Relaxed structures: Im-3m Ta(110) on I4mm Pb2ZrTiO6(110) [perovskite (100)]

9 cells of Ta(110) on 2 of Pb2ZrTiO6(110), with [1-12] along [1-10]; the film is strained by −0.4% and −3.2% in the plane and +1.9% along its normal. The learned potential PET-MAD placed the film on the substrate, for up to three pairs of terminations. DFT then relaxed up to 6 Å on each side of the interface, with the rest of the substrate held and the rest of the film rigid, and the same atoms of each slab alone.

The strained slab of Im-3m Ta(110) alone (Ta45), relaxed in r2SCAN+rVV10:
45
Lattice="5.5953 5.7694 0 -5.9489 5.7694 0 0 0 22.4" pbc="T T F"
Ta 0.433 2.062 6.566
Ta 2.959 3.344 6.566
Ta -1.55 3.985 6.566
Ta 0.976 5.267 6.566
Ta -3.534 5.908 6.566
Ta 3.502 6.549 6.566
Ta -1.007 7.19 6.566
Ta 1.519 8.473 6.566
Ta -0.464 10.395 6.566
Ta 0.161 0.459 8.862
Ta -1.822 2.383 8.862
Ta 0.704 3.665 8.862
Ta -3.805 4.306 8.862
Ta 3.23 4.947 8.862
Ta -1.279 5.588 8.862
Ta 1.247 6.87 8.862
Ta -3.262 7.511 8.862
Ta -0.736 8.793 8.862
Ta 0.433 2.062 11.202
Ta 2.959 3.344 11.202
Ta -1.55 3.985 11.202
Ta 0.976 5.267 11.202
Ta -3.533 5.908 11.202
Ta 3.502 6.549 11.202
Ta -1.007 7.19 11.202
Ta 1.519 8.472 11.202
Ta -0.464 10.395 11.202
Ta 0.162 0.458 13.6
Ta -1.821 2.382 13.6
Ta 0.705 3.664 13.6
Ta -3.804 4.305 13.6
Ta 3.231 4.946 13.6
Ta -1.278 5.587 13.6
Ta 1.248 6.869 13.6
Ta -3.261 7.51 13.6
Ta -0.735 8.792 13.6
Ta 0.435 2.06 15.853
Ta 2.961 3.342 15.853
Ta -1.548 3.983 15.853
Ta 0.978 5.265 15.853
Ta -3.531 5.906 15.853
Ta 3.504 6.547 15.853
Ta -1.005 7.188 15.853
Ta 1.521 8.47 15.853
Ta -0.462 10.393 15.853

The interface (O60Pb20Ta45Ti10Zr10), relaxed in r2SCAN+rVV10:
145
Lattice="5.5953 5.7694 0 -5.9489 5.7694 0 0 0 43.2" pbc="T T F"
O 0.216 2.483 6.613
O -2.659 5.479 6.621
O 3.113 5.479 6.621
O 0.039 8.253 6.613
O -2.594 2.519 6.7
Zr -4.258 4.131 6.696
Zr 1.514 4.131 6.696
O 0.097 5.491 6.677
O -2.771 8.288 6.7
O -0.08 11.26 6.677
Ti -1.272 1.241 6.797
Ti -1.449 7.011 6.797
Pb -1.467 4.229 8.464
Pb -4.43 7.129 8.489
Pb 1.342 7.129 8.489
Pb -1.644 9.998 8.464
O -1.112 1.079 8.592
O 1.671 3.965 8.644
O -1.289 6.848 8.592
O 1.494 9.734 8.644
O -5.551 5.396 10.647
O 0.221 5.396 10.647
O -2.873 8.36 10.624
O 2.899 8.36 10.624
O 0.354 2.541 10.662
Ti 1.515 4.126 10.664
O -2.693 5.32 10.658
O 3.079 5.32 10.658
Zr -1.466 7.015 10.673
Zr 4.306 7.015 10.673
O 0.177 8.31 10.662
Ti 1.338 9.896 10.664
O -4.056 3.934 12.589
O 1.716 3.933 12.589
Pb -1.526 4.279 12.648
Pb -4.501 7.164 12.648
Pb 1.271 7.164 12.648
Pb -1.703 10.049 12.648
O -1.081 1.049 12.707
O -1.258 6.818 12.707
Ti -1.277 1.239 14.657
O 0.276 2.449 14.657
O -2.594 2.515 14.657
Zr -4.265 4.136 14.657
Zr 1.508 4.136 14.657
O -2.616 5.418 14.657
O 3.156 5.418 14.657
O -5.667 5.496 14.657
O 0.105 5.496 14.657
Ti -1.454 7.008 14.657
O 0.1 8.218 14.657
O -2.77 8.285 14.657
O -1.081 1.049 16.608
O -1.258 6.818 16.608
O -4.056 3.934 16.725
O 1.716 3.933 16.725
Pb -1.526 4.279 16.666
Pb -4.501 7.164 16.666
Pb 1.271 7.164 16.666
Pb -1.703 10.049 16.666
Zr -1.29 1.251 18.676
O 0.358 2.534 18.676
O -2.692 2.611 18.676
Ti -4.252 4.124 18.676
Ti 1.52 4.124 18.676
O -2.698 5.334 18.676
O 3.074 5.334 18.676
O -5.568 5.4 18.676
O 0.204 5.4 18.676
Zr -1.467 7.021 18.676
O 0.182 8.303 18.676
O -2.869 8.38 18.676
O 1.646 3.887 20.603
Pb -4.447 7.041 20.59
O -0.928 0.965 20.747
O -4.126 4.123 20.664
Pb -1.498 4.304 20.714
O -1.309 6.76 20.744
Pb 1.253 7.093 20.728
Pb -1.6 10.033 20.683
O -2.603 2.542 22.396
O 3.068 5.485 22.44
Zr 1.549 4.019 22.548
O 0.073 8.245 22.481
O -2.774 8.293 22.546
O 0.107 5.395 22.617
O 0.228 2.415 22.706
Ti -1.484 7.033 22.7
Ti 4.266 7.039 22.653
Zr 1.398 9.83 22.737
O -2.69 5.504 22.788
O -0.135 11.145 23.11
Pb 1.437 6.817 24.479
O 4.014 7.075 24.734
O -1.092 7.276 24.71
Pb -1.639 10.041 24.678
Pb -1.328 4.075 24.764
Pb -4.601 6.846 24.832
O 1.664 9.152 24.79
O 1.814 4.14 26.216
Ta -0.857 7.427 26.653
Ta 3.866 7.15 26.76
Ta 1.688 9.048 26.785
Ta 0.697 2.746 27.307
Ta 1.309 5.795 27.331
Ta -3.375 6.415 27.41
Ta -0.213 10.937 27.366
Ta 3.408 3.744 27.454
Ta -1.38 4.518 27.544
Ta 1.5 7.452 29.543
Ta 0.368 1.008 29.64
Ta -1.603 2.905 29.638
Ta -3.616 4.807 29.64
Ta 3.466 5.531 29.587
Ta -1.025 6.189 29.628
Ta -0.522 9.285 29.596
Ta 0.929 4.236 29.677
Ta -3.07 8.018 29.69
Ta 0.647 2.611 32.009
Ta 3.173 3.893 32.009
Ta -1.336 4.534 32.009
Ta 1.19 5.816 32.009
Ta -3.319 6.457 32.009
Ta 3.716 7.098 32.009
Ta -0.793 7.739 32.009
Ta 1.733 9.021 32.009
Ta -0.25 10.945 32.009
Ta 0.376 1.008 34.407
Ta -1.607 2.931 34.407
Ta 0.919 4.213 34.407
Ta -3.59 4.854 34.407
Ta 3.445 5.495 34.407
Ta -1.064 6.136 34.407
Ta 1.462 7.418 34.407
Ta -3.047 8.059 34.407
Ta -0.521 9.341 34.407
Ta 0.65 2.609 36.66
Ta 3.176 3.891 36.66
Ta -1.333 4.532 36.66
Ta 1.193 5.814 36.66
Ta -3.316 6.455 36.66
Ta 3.719 7.096 36.66
Ta -0.79 7.737 36.66
Ta 1.736 9.019 36.66
Ta -0.247 10.942 36.66
